Relaxed crystal structures

InP (P63mc), relaxed in HSE06+D3:
{"group": "P6_3mc", "cell": {"a": 4.117, "c": 6.751}, "sites": [["In", "2b", "1/3", "2/3", 0], ["P", "2b", "1/3", "2/3", 0.3745]]}
